Relaxed structures from a DFT study of interstitial C near the interface of SiO2 on 4H-SiC(1-100)

They can include metastable forms and reference structures, such as a clean host or a free molecule. Learned potentials proposed many of the starting structures, and made any amorphous part.

A periodic cell (C81H4O69Si112, charge -3, net moment 1 μB), relaxed in r2SCAN:
266
Lattice="12.3112 0 0 0 10.0772 0 -0.1149 0.7693 25.09" pbc="T T T"
Si 7.628 5.169 0.198
Si 4.53 5.26 0.171
C 7.764 7.056 0.214
C 1.497 7.178 0.238
C 4.614 7.179 0.152
H 3.042 10.021 0.172
Si 10.748 5.123 0.347
Si 1.479 5.287 0.33
C 10.75 7.02 0.372
C 6.07 4.561 1.034
Si 6.092 2.686 1.133
Si 3.03 2.777 1.121
C 9.155 4.529 1.119
Si 3.065 7.752 1.134
Si 6.175 7.756 1.06
Si 12.29 2.645 1.158
Si 9.189 2.692 1.228
C 12.3 4.527 1.172
C 3.037 4.667 1.177
Si 9.217 7.741 1.2
Si 12.284 7.75 1.187
C 3.047 9.621 1.195
C 6.17 9.643 1.159
C 9.195 9.641 1.179
C 12.235 9.629 1.191
Si 1.502 0.188 2.043
Si 4.595 0.196 2.027
C 1.528 2.08 2.023
C 4.55 2.092 1.998
Si 7.666 0.183 2.093
Si 10.724 0.178 2.1
C 7.63 2.079 2.063
C 10.743 2.071 2.068
Si 3.046 5.242 2.946
Si 6.132 5.215 2.857
Si 9.165 5.203 2.902
Si 12.29 5.195 2.949
C 3.06 7.129 2.913
C 6.151 7.113 2.85
C 9.216 7.1 2.945
C 12.292 7.095 2.939
Si 1.514 2.703 3.818
Si 4.57 2.705 3.797
Si 7.65 2.702 3.834
Si 10.739 2.7 3.831
C 1.514 4.588 3.835
C 4.593 4.596 3.796
C 7.643 4.583 3.797
C 10.728 4.587 3.811
Si 1.518 7.737 3.824
Si 4.606 7.746 3.787
Si 7.668 7.724 3.81
Si 10.753 7.724 3.838
C 1.503 9.627 3.815
C 4.595 9.633 3.801
C 7.67 9.615 3.842
C 10.739 9.612 3.85
Si 3.05 0.179 4.698
Si 6.124 0.18 4.71
Si 9.206 0.176 4.734
Si 12.282 0.178 4.72
C 3.042 2.073 4.69
C 6.105 2.07 4.682
C 9.2 2.07 4.702
C 12.281 2.075 4.696
Si 1.505 5.207 5.617
Si 4.591 5.217 5.585
Si 7.658 5.203 5.586
Si 10.738 5.215 5.601
C 1.514 7.107 5.6
C 4.6 7.114 5.567
C 7.67 7.103 5.583
C 10.748 7.106 5.604
Si -0.03 2.699 6.475
Si 3.037 2.699 6.467
Si 6.123 2.695 6.458
Si 9.204 2.697 6.479
C 3.053 4.588 6.488
C 6.119 4.582 6.465
C 9.206 4.585 6.481
C 12.267 4.586 6.5
Si -0.029 7.73 6.5
Si 3.06 7.731 6.481
Si 6.135 7.733 6.474
Si 9.207 7.73 6.491
C -0.027 9.619 6.488
C 3.048 9.621 6.471
C 6.131 9.622 6.475
C 9.213 9.619 6.496
C 4.579 2.071 7.32
C 7.664 2.068 7.335
C 1.497 2.07 7.352
C 10.754 2.076 7.362
Si 1.508 10.254 7.375
Si 4.588 10.255 7.357
Si 7.672 10.254 7.375
Si 10.752 10.255 7.393
Si 6.12 5.209 8.245
C 6.14 7.105 8.239
Si 3.054 5.212 8.28
Si 9.204 5.213 8.273
Si 12.253 5.212 8.294
C -0.038 7.105 8.279
C 3.058 7.109 8.261
C 9.208 7.107 8.261
Si 1.492 2.685 9.134
Si 4.589 2.694 9.092
Si 7.672 2.688 9.116
C 1.488 4.578 9.149
C 7.657 4.583 9.108
Si 4.617 7.726 9.144
C 1.505 9.619 9.148
C 4.595 9.611 9.116
C 7.682 9.617 9.14
Si 10.753 2.696 9.158
C 4.597 4.584 9.159
C 10.717 4.588 9.223
Si 1.511 7.732 9.15
Si 7.671 7.734 9.155
Si 10.729 7.726 9.184
C 10.76 9.614 9.164
C 3.046 2.055 9.936
C 6.114 2.065 9.925
C 9.226 2.058 9.963
Si 3.062 10.236 10.011
Si 6.135 10.266 10.002
Si 9.22 10.26 10.05
C -0.024 2.083 10.073
Si -0.024 10.258 10.076
Si 1.483 5.214 10.926
Si 7.625 5.207 10.885
C 1.509 7.11 10.92
C 4.648 7.099 10.92
C 7.67 7.113 10.928
Si 4.637 5.195 10.981
C 10.708 7.109 10.986
Si 10.682 5.209 11.064
Si 6.154 2.627 11.722
Si 3.048 2.681 11.686
Si 9.165 2.614 11.77
C 6.175 4.537 11.842
C 9.069 4.497 11.837
C 3.028 4.58 11.762
Si -0.038 7.741 11.8
Si 3.097 7.704 11.762
Si 6.16 7.795 11.819
C 3.071 9.572 11.785
C 6.134 9.647 11.752
C 9.24 9.638 11.83
Si -0.019 2.701 11.905
C -0.05 4.61 11.928
Si 9.171 7.781 11.862
C -0.015 9.603 11.875
C 7.659 2.026 12.492
C 4.557 2.062 12.517
C 1.581 2.036 12.638
Si 4.607 10.281 12.637
Si 7.663 10.351 12.646
C 10.729 2.047 12.672
Si 1.569 10.24 12.673
Si 10.756 10.263 12.771
O 8.587 4.689 13.229
O 3.229 6.958 13.221
O 12.225 7.076 13.303
O 6.347 7.491 13.446
Si 3.001 5.351 13.461
O 8.955 7.455 13.483
Si 6.956 4.33 13.61
Si 0.082 5.476 13.603
H 10.648 2.45 13.69
C 2.128 2.561 14.024
H 4.622 9.816 14.042
O 7.644 9.656 14.148
Si 4.382 2.93 14.157
O 1.563 5.25 14.193
O 1.723 9.707 14.205
O 6.075 3.157 14.339
Si 7.648 8.034 14.306
O 4.103 4.604 14.36
O 10.834 9.806 14.359
O 11.376 5.075 14.796
O 6.861 5.362 14.898
O 1.382 2.545 14.986
O 4.188 2.084 15.549
O 2.829 7.79 15.74
Si 1.776 9.031 15.656
O 7.68 7.825 15.928
Si 11.21 9.423 15.883
O 0.259 8.531 15.975
Si 6.148 5.229 16.346
Si 11.319 4.684 16.357
O 10.986 3.108 16.502
O 5.133 6.505 16.477
O 9.988 8.694 16.626
O 11.54 0.628 16.801
Si 4.021 7.59 16.828
O 2.272 10.127 16.762
Si 4.186 2.897 16.924
O 5.452 3.888 16.955
O 2.954 3.924 17.148
O 0.422 4.947 17.145
O 10.106 5.474 17.067
O 4.631 9.099 17.126
Si 8.525 8.364 17.221
O 7.385 5.284 17.371
Si 11.701 2.043 17.48
Si 3.577 10.22 17.73
O 0.914 2.454 17.824
Si 1.52 3.957 17.839
O 4.139 1.645 17.989
Si 8.8 5.559 18.019
O 7.791 9.653 17.956
O 3.26 7.153 18.206
O 8.702 7.173 18.353
O 10.994 2.114 18.937
O 8.946 4.391 19.172
O 3.167 9.638 19.203
O 1.787 4.405 19.379
Si 3.33 8.056 19.544
Si 8.025 10.218 19.486
O 9.596 9.81 19.63
O 7.895 1.804 19.771
O 4.811 7.815 20.143
Si 8.571 3.267 20.31
O 11.704 8.178 20.336
Si 11.271 2.165 20.528
O 2.088 7.617 20.464
O 7.019 9.334 20.467
Si 10.679 9.387 20.746
Si 1.189 4.363 20.868
O 0.185 3.101 21
O 11.544 0.652 21.059
O 9.899 2.79 21.117
O 0.371 5.758 21.084
Si 0.615 7.362 21.068
Si 6.111 8.083 21.059
O 6.927 6.684 21.22
O 7.771 4.188 21.422
O 2.417 4.152 21.941
O 9.691 8.973 21.943
Si 7.788 5.656 22.157
O 9.233 6.429 22.328
O 5.494 8.344 22.524
O 0.621 7.92 22.57
Si 9.374 7.888 23.069
O 2.942 8.96 23.115
Si 2.727 4.514 23.491
Si 4.481 8.918 23.622
O 4.078 5.426 23.735
O 7.295 5.476 23.7
Si 1.413 8.792 23.657
O 0.775 10.307 23.688
O 4.966 10.488 23.735
O 7.646 0.893 23.854
O 10.493 0.859 23.889
O 1.443 5.425 23.908
O 8 8.256 23.888
H 10.69 5.494 24.02
O 10.658 8.109 24.041
Si 11.981 1.03 24.571
Si 6.173 1.105 24.561
Si 9.068 1.192 24.607
O 2.851 3.26 24.555
O 5.957 2.714 24.74
O -0.095 2.648 24.761
O 9.076 2.813 24.813

A periodic cell (C81H4O69Si112), relaxed in r2SCAN:
266
Lattice="12.3112 0 0 0 10.0772 0 -0.1149 0.7693 25.09" pbc="T T T"
Si 7.62 5.166 0.182
Si 4.526 5.279 0.176
C 7.758 7.071 0.202
C 1.484 7.177 0.237
C 4.6 7.192 0.155
H 3.027 10.027 0.174
Si 1.475 5.286 0.309
Si 10.743 5.14 0.351
C 10.739 7.032 0.377
Si 6.089 2.692 1.138
Si 3.022 2.781 1.121
C 9.146 4.539 1.129
C 6.071 4.577 1.052
Si 3.049 7.76 1.128
Si 6.157 7.773 1.052
Si 12.289 2.646 1.157
Si 9.177 2.695 1.227
C 12.295 4.532 1.173
C 3.029 4.674 1.184
Si 9.207 7.757 1.199
Si 12.277 7.756 1.186
C 3.035 9.628 1.198
C 12.227 9.634 1.194
C 6.159 9.655 1.16
C 9.184 9.652 1.181
Si 1.491 0.192 2.041
Si 4.584 0.202 2.022
C 1.522 2.085 2.03
C 4.544 2.101 2.006
Si 7.655 0.188 2.09
Si 10.715 0.183 2.096
C 7.623 2.085 2.069
C 10.736 2.078 2.072
Si 3.035 5.249 2.947
Si 6.101 5.216 2.874
Si 9.17 5.21 2.916
Si 12.274 5.198 2.948
C 3.043 7.137 2.918
C 6.139 7.116 2.852
C 9.197 7.106 2.95
C 12.277 7.099 2.946
Si 1.503 2.704 3.816
Si 4.559 2.708 3.799
Si 7.636 2.704 3.829
Si 10.731 2.7 3.835
C 1.501 4.593 3.842
C 4.574 4.599 3.806
C 7.632 4.592 3.802
C 10.717 4.588 3.816
Si 1.503 7.745 3.825
Si 7.651 7.734 3.812
Si 10.736 7.729 3.837
Si 4.592 7.751 3.782
C 1.489 9.633 3.822
C 4.583 9.639 3.804
C 7.654 9.622 3.847
C 10.724 9.619 3.854
Si 3.035 0.182 4.7
Si 6.109 0.185 4.71
Si 9.189 0.179 4.733
Si 12.268 0.182 4.722
C 3.032 2.079 4.703
C 6.096 2.079 4.697
C 9.184 2.076 4.712
C 12.272 2.079 4.712
Si 1.491 5.223 5.616
Si 4.572 5.225 5.583
Si 7.64 5.223 5.585
Si 10.721 5.221 5.596
C 1.497 7.118 5.609
C 4.582 7.121 5.572
C 7.649 7.115 5.59
C 10.73 7.112 5.611
Si 3.025 2.703 6.476
Si 6.1 2.701 6.468
Si 9.185 2.702 6.484
Si 12.261 2.703 6.487
C 3.036 4.593 6.497
C 6.101 4.589 6.468
C 9.184 4.591 6.48
C 12.252 4.592 6.498
Si 3.043 7.739 6.483
Si 6.114 7.742 6.476
Si 9.188 7.739 6.491
Si 12.264 7.739 6.503
C 3.03 9.628 6.48
C 6.111 9.63 6.483
C 9.192 9.627 6.503
C 12.264 9.627 6.498
C 4.562 2.076 7.348
C 1.485 2.077 7.369
C 7.641 2.076 7.354
C 10.724 2.082 7.38
Si 1.49 10.259 7.377
Si 4.569 10.258 7.36
Si 7.65 10.259 7.374
Si 10.73 10.261 7.391
Si 6.1 5.221 8.238
C 6.122 7.114 8.249
Si 3.034 5.22 8.285
Si 9.185 5.224 8.261
Si 12.243 5.221 8.283
C 3.044 7.114 8.272
C 9.188 7.117 8.269
C 12.255 7.114 8.288
Si 1.468 2.693 9.143
Si 4.557 2.703 9.109
Si 7.637 2.703 9.122
C 7.634 4.591 9.1
C 4.572 9.616 9.129
C 7.656 9.629 9.149
Si 10.717 2.707 9.161
C 1.47 4.583 9.154
C 4.586 4.592 9.175
C 10.703 4.599 9.204
Si 1.496 7.739 9.154
Si 4.6 7.731 9.151
Si 7.653 7.744 9.156
Si 10.71 7.74 9.184
C 1.484 9.627 9.158
C 10.732 9.628 9.171
C 3.022 2.057 9.987
C 6.083 2.065 9.966
C 9.17 2.074 10.013
Si 3.038 10.236 10.018
Si 6.104 10.258 10.003
Si 9.195 10.268 10.046
C 12.247 2.087 10.062
Si 12.261 10.261 10.074
Si 7.628 5.23 10.848
Si 1.465 5.223 10.923
C 1.503 7.119 10.93
C 4.643 7.113 10.945
C 7.66 7.128 10.942
Si 4.629 5.214 10.988
Si 10.698 5.246 11.015
C 10.694 7.138 10.994
Si 3.008 2.694 11.728
Si 6.061 2.674 11.712
Si 9.186 2.677 11.787
C 3.018 4.582 11.76
C 9.101 4.556 11.777
Si -0.046 7.741 11.812
Si 3.084 7.704 11.78
Si 6.159 7.795 11.848
C 3.054 9.587 11.797
C 6.114 9.669 11.775
C 9.202 9.682 11.835
Si 12.226 2.713 11.861
C 6.192 4.545 11.862
C 12.24 4.618 11.918
Si 9.16 7.808 11.875
C -0.046 9.605 11.879
C 1.485 2.042 12.644
C 7.59 2.108 12.621
C 4.53 2.092 12.653
C 10.696 2.065 12.698
Si 1.528 10.197 12.681
Si 4.576 10.271 12.679
Si 7.635 10.323 12.669
Si 10.742 10.274 12.799
O 8.684 4.948 13.153
O 3.237 6.94 13.24
O -0.055 7.066 13.307
Si 2.993 5.342 13.448
Si 7.146 4.442 13.531
O 6.385 7.492 13.481
O 8.972 7.562 13.51
Si 0.072 5.464 13.618
H 10.692 2.474 13.718
O 7.31 2.826 13.874
C 1.332 2.314 14.096
H 4.598 9.799 14.081
O 1.565 5.166 14.174
O 1.755 9.645 14.188
O 7.604 9.728 14.189
Si 4.067 2.821 14.269
O 4.061 4.465 14.304
Si 7.665 8.101 14.346
O 10.836 9.786 14.362
O 2.476 2.46 14.714
O 11.394 5.125 14.845
O 6.576 5.058 14.875
O 4.81 2.281 15.568
Si 1.831 8.99 15.663
O 2.878 7.738 15.763
O 7.692 7.844 15.94
Si 11.238 9.418 15.897
O 0.301 8.538 15.989
Si 11.464 4.719 16.413
O 11.063 3.159 16.532
Si 6.255 5.199 16.453
O 5.221 6.453 16.537
O 10.009 8.688 16.63
O 2.4 10.135 16.681
O 11.559 0.649 16.764
Si 4.077 7.533 16.859
Si 4.454 2.898 17.036
O 3.131 3.824 17.12
O 0.641 4.92 17.064
O 7.721 5.282 17.058
O 4.709 9.034 17.115
O 5.657 3.935 17.288
O 10.375 5.555 17.258
Si 8.55 8.374 17.252
Si 11.783 2.05 17.459
O 1.033 2.413 17.683
Si 3.668 10.168 17.706
Si 1.675 3.896 17.803
O 4.305 1.564 17.945
Si 8.951 5.573 18.025
O 7.81 9.659 17.968
O 3.31 7.11 18.229
O 8.705 7.168 18.364
O 11.135 2.113 18.933
O 8.924 4.394 19.155
O 3.199 9.617 19.159
O 1.891 4.307 19.355
Si 8.051 10.225 19.505
Si 3.36 8.045 19.555
O 9.625 9.818 19.627
O 7.923 1.809 19.779
O 4.84 7.826 20.157
Si 8.602 3.267 20.312
O 11.714 8.167 20.34
Si 11.336 2.161 20.533
O 2.108 7.647 20.467
O 7.047 9.338 20.484
Si 1.261 4.338 20.842
Si 10.701 9.387 20.751
O 0.255 3.084 21.015
O 0.44 5.738 21.009
O 11.568 0.646 21.077
O 9.956 2.807 21.078
Si 0.634 7.349 21.053
Si 6.136 8.093 21.078
O 6.949 6.691 21.239
O 7.816 4.188 21.434
O 2.476 4.157 21.933
O 9.695 8.98 21.943
Si 7.815 5.655 22.158
O 9.255 6.432 22.352
O 5.51 8.353 22.543
O 0.624 7.878 22.569
Si 9.388 7.898 23.069
O 2.932 8.956 23.113
Si 2.75 4.508 23.486
Si 1.4 8.781 23.642
Si 4.47 8.928 23.614
O 7.314 5.473 23.706
O 0.759 10.294 23.685
O 4.947 10.499 23.743
O 4.096 5.422 23.756
O 7.633 0.898 23.859
O 10.483 0.867 23.892
O 1.456 5.413 23.9
O 8.01 8.247 23.904
H 10.685 5.491 24.032
O 10.663 8.128 24.051
Si 11.974 1.03 24.563
Si 6.158 1.118 24.555
Si 9.058 1.203 24.601
O 2.859 3.26 24.564
O 5.949 2.729 24.747
O -0.1 2.65 24.767
O 9.068 2.825 24.816

A periodic cell (C81H4O69Si112, charge +1, net moment 1 μB), relaxed in r2SCAN:
266
Lattice="12.3112 0 0 0 10.0772 0 -0.1149 0.7693 25.09" pbc="T T T"
Si 7.635 5.165 0.18
Si 4.544 5.274 0.169
C 7.773 7.069 0.207
C 1.505 7.179 0.239
C 4.619 7.188 0.157
H 3.051 10.023 0.172
Si 10.763 5.139 0.343
Si 1.494 5.289 0.309
C 10.756 7.031 0.37
Si 6.111 2.688 1.134
Si 3.042 2.778 1.116
C 9.166 4.536 1.124
C 6.09 4.572 1.051
Si 3.071 7.757 1.128
Si 6.177 7.768 1.052
Si -0.001 2.647 1.154
Si 9.198 2.692 1.223
C 0.003 4.532 1.171
C 3.049 4.671 1.182
Si 9.228 7.754 1.197
Si 12.295 7.756 1.179
C 3.058 9.625 1.197
C 9.207 9.648 1.178
C 12.249 9.634 1.191
C 6.182 9.651 1.158
Si 1.514 0.189 2.035
Si 4.608 0.198 2.017
C 1.544 2.081 2.028
C 4.566 2.096 2.003
Si 7.679 0.184 2.085
Si 10.738 0.18 2.09
C 7.646 2.08 2.068
C 10.759 2.075 2.07
Si -0.014 5.194 2.942
Si 3.06 5.243 2.943
Si 6.125 5.21 2.87
Si 9.195 5.204 2.91
C -0.011 7.094 2.941
C 3.069 7.131 2.918
C 6.163 7.109 2.854
C 9.222 7.101 2.949
Si 1.53 2.698 3.809
Si 4.585 2.702 3.793
Si 7.663 2.697 3.825
Si 10.758 2.695 3.828
C 1.525 4.587 3.84
C 4.6 4.592 3.804
C 7.658 4.585 3.801
C 10.742 4.582 3.815
Si 1.528 7.738 3.817
Si 4.618 7.744 3.777
Si 7.678 7.727 3.808
Si 10.762 7.723 3.831
C 1.516 9.626 3.818
C 4.61 9.632 3.802
C 7.681 9.615 3.846
C 10.751 9.612 3.851
Si -0.014 0.174 4.714
Si 3.062 0.175 4.691
Si 6.136 0.177 4.703
Si 9.218 0.171 4.725
C -0.01 2.071 4.708
C 3.059 2.071 4.7
C 6.121 2.071 4.695
C 9.214 2.068 4.709
Si 1.518 5.215 5.609
Si 4.603 5.217 5.577
Si 7.671 5.214 5.58
Si 10.75 5.213 5.591
C 1.525 7.109 5.605
C 4.612 7.113 5.57
C 7.68 7.106 5.591
C 10.76 7.103 5.609
Si -0.014 2.693 6.476
Si 3.056 2.694 6.467
Si 6.131 2.692 6.461
Si 9.22 2.692 6.473
C -0.03 4.582 6.501
C 3.065 4.584 6.492
C 6.133 4.579 6.468
C 9.217 4.581 6.482
Si -0.017 7.728 6.494
Si 3.072 7.73 6.471
Si 6.145 7.733 6.468
Si 9.221 7.729 6.484
C -0.013 9.616 6.495
C 3.06 9.618 6.476
C 6.141 9.621 6.482
C 9.226 9.616 6.5
C 4.588 2.066 7.348
C 7.678 2.065 7.34
C 1.519 2.065 7.37
C 10.766 2.068 7.374
Si 1.524 10.247 7.368
Si 4.597 10.248 7.351
Si 7.684 10.248 7.362
Si 10.765 10.245 7.382
Si 6.137 5.209 8.232
C 6.152 7.103 8.246
Si -0.039 5.209 8.281
Si 3.066 5.211 8.27
Si 9.218 5.212 8.259
C -0.023 7.1 8.288
C 3.074 7.104 8.264
C 9.224 7.103 8.269
Si 1.513 2.684 9.134
Si 4.595 2.694 9.102
Si 7.685 2.688 9.097
Si 10.757 2.693 9.141
C 7.672 4.577 9.108
Si 1.529 7.724 9.142
Si 4.628 7.722 9.135
Si 7.686 7.73 9.145
C 4.603 9.609 9.126
C 7.692 9.614 9.141
C 1.504 4.57 9.151
C 4.616 4.58 9.166
C 10.732 4.583 9.223
Si 10.746 7.718 9.18
C 1.521 9.614 9.159
C 10.774 9.606 9.168
C 6.132 2.063 9.939
C 3.049 2.044 10.013
C 9.227 2.044 9.979
Si 3.073 10.221 10.016
Si 9.235 10.238 10.032
Si 6.144 10.252 9.986
C -0.011 2.066 10.069
Si -0.013 10.234 10.065
Si 1.503 5.213 10.906
Si 7.658 5.219 10.856
C 1.536 7.104 10.925
C 4.662 7.099 10.928
C 7.691 7.111 10.931
Si 4.66 5.21 10.959
Si 10.711 5.224 11.042
C 10.73 7.107 11.006
Si 9.228 2.643 11.747
Si 3.113 2.718 11.728
Si 6.148 2.672 11.683
C 6.142 9.64 11.744
Si 12.219 2.737 11.811
C 9.103 4.505 11.818
C 3.051 4.573 11.753
Si -0.009 7.708 11.812
Si 3.118 7.676 11.777
Si 6.178 7.782 11.816
C 3.096 9.568 11.813
C 9.256 9.625 11.823
C -0.026 4.605 11.923
C 6.213 4.563 11.86
Si 9.185 7.763 11.877
C -0.009 9.585 11.882
C 7.674 1.965 12.401
C 4.599 2.079 12.585
Si 7.679 10.252 12.627
C 1.543 2.012 12.672
C 10.748 2.043 12.682
Si 1.571 10.1 12.686
Si 4.638 10.261 12.67
Si 10.76 10.242 12.786
O 8.651 4.678 13.232
O 3.242 6.919 13.242
O 0.022 7.041 13.318
Si 3.052 5.312 13.443
O 6.358 7.505 13.445
O 8.949 7.462 13.502
Si 7.035 4.542 13.606
Si 0.131 5.442 13.627
H 10.672 2.466 13.693
C 1.379 2.287 13.97
H 4.66 9.823 14.08
Si 4.825 2.955 14.167
O 4.205 4.495 14.235
O 1.625 5.075 14.174
O 1.703 9.716 14.239
O 7.645 9.675 14.154
O 6.445 3.137 14.286
Si 7.647 8.043 14.344
O 10.826 9.82 14.365
O 11.419 5.043 14.801
O 6.823 5.454 14.919
O 1.126 2.443 15.07
O 4.085 2.188 15.369
Si 1.725 9.004 15.703
O 2.772 7.769 15.751
Si 11.171 9.437 15.915
O 7.644 7.849 15.951
O 0.205 8.519 15.973
Si 11.27 4.699 16.385
Si 6.119 5.298 16.388
O 10.957 3.117 16.509
O 5.075 6.529 16.463
O 9.937 8.723 16.626
O 11.541 0.658 16.779
Si 4.093 2.945 16.826
O 5.388 3.897 16.78
Si 3.976 7.62 16.847
O 2.223 10.139 16.757
O 2.848 3.947 17.019
O 10.016 5.487 17.005
O 4.589 9.134 17.063
O 0.36 4.98 17.184
Si 8.49 8.39 17.266
O 7.323 5.278 17.423
Si 11.659 2.058 17.516
Si 3.547 10.238 17.712
O 4.096 1.684 17.845
O 0.882 2.485 17.807
Si 1.475 3.994 17.863
Si 8.767 5.564 18.044
O 7.76 9.676 17.979
O 3.245 7.205 18.23
O 8.67 7.177 18.361
O 10.968 2.116 18.961
O 8.951 4.396 19.169
O 3.193 9.693 19.195
O 1.84 4.409 19.373
Si 8.024 10.24 19.517
Si 3.333 8.11 19.578
O 9.594 9.81 19.624
O 7.905 1.823 19.788
O 4.817 7.859 20.151
Si 8.578 3.279 20.332
O 11.692 8.187 20.351
O 2.08 7.691 20.477
O 7.023 9.357 20.494
Si 11.274 2.181 20.556
Si 10.671 9.4 20.756
Si 1.219 4.373 20.87
O 0.208 3.114 20.971
O 11.537 0.665 21.073
O 9.911 2.823 21.14
O 0.409 5.772 21.058
Si 0.613 7.381 21.075
Si 6.12 8.104 21.075
O 6.936 6.703 21.219
O 7.773 4.209 21.424
O 2.446 4.151 21.936
O 9.67 9 21.952
Si 7.796 5.674 22.152
O 9.241 6.444 22.341
O 5.509 8.341 22.546
O 0.612 7.91 22.587
Si 9.379 7.905 23.069
O 2.947 8.957 23.113
Si 2.755 4.506 23.485
Si 1.417 8.795 23.65
Si 4.482 8.928 23.62
O 4.106 5.416 23.75
O 7.309 5.485 23.703
O 0.79 10.312 23.69
O 4.967 10.496 23.743
O 7.655 0.896 23.855
O 10.507 0.868 23.889
O 1.469 5.419 23.901
O 8.005 8.25 23.909
H 10.705 5.491 24.023
O 10.658 8.13 24.046
Si 11.995 1.037 24.562
Si 6.181 1.115 24.551
Si 9.08 1.201 24.596
O 2.87 3.257 24.56
O 5.971 2.725 24.745
O -0.081 2.656 24.764
O 9.089 2.823 24.813
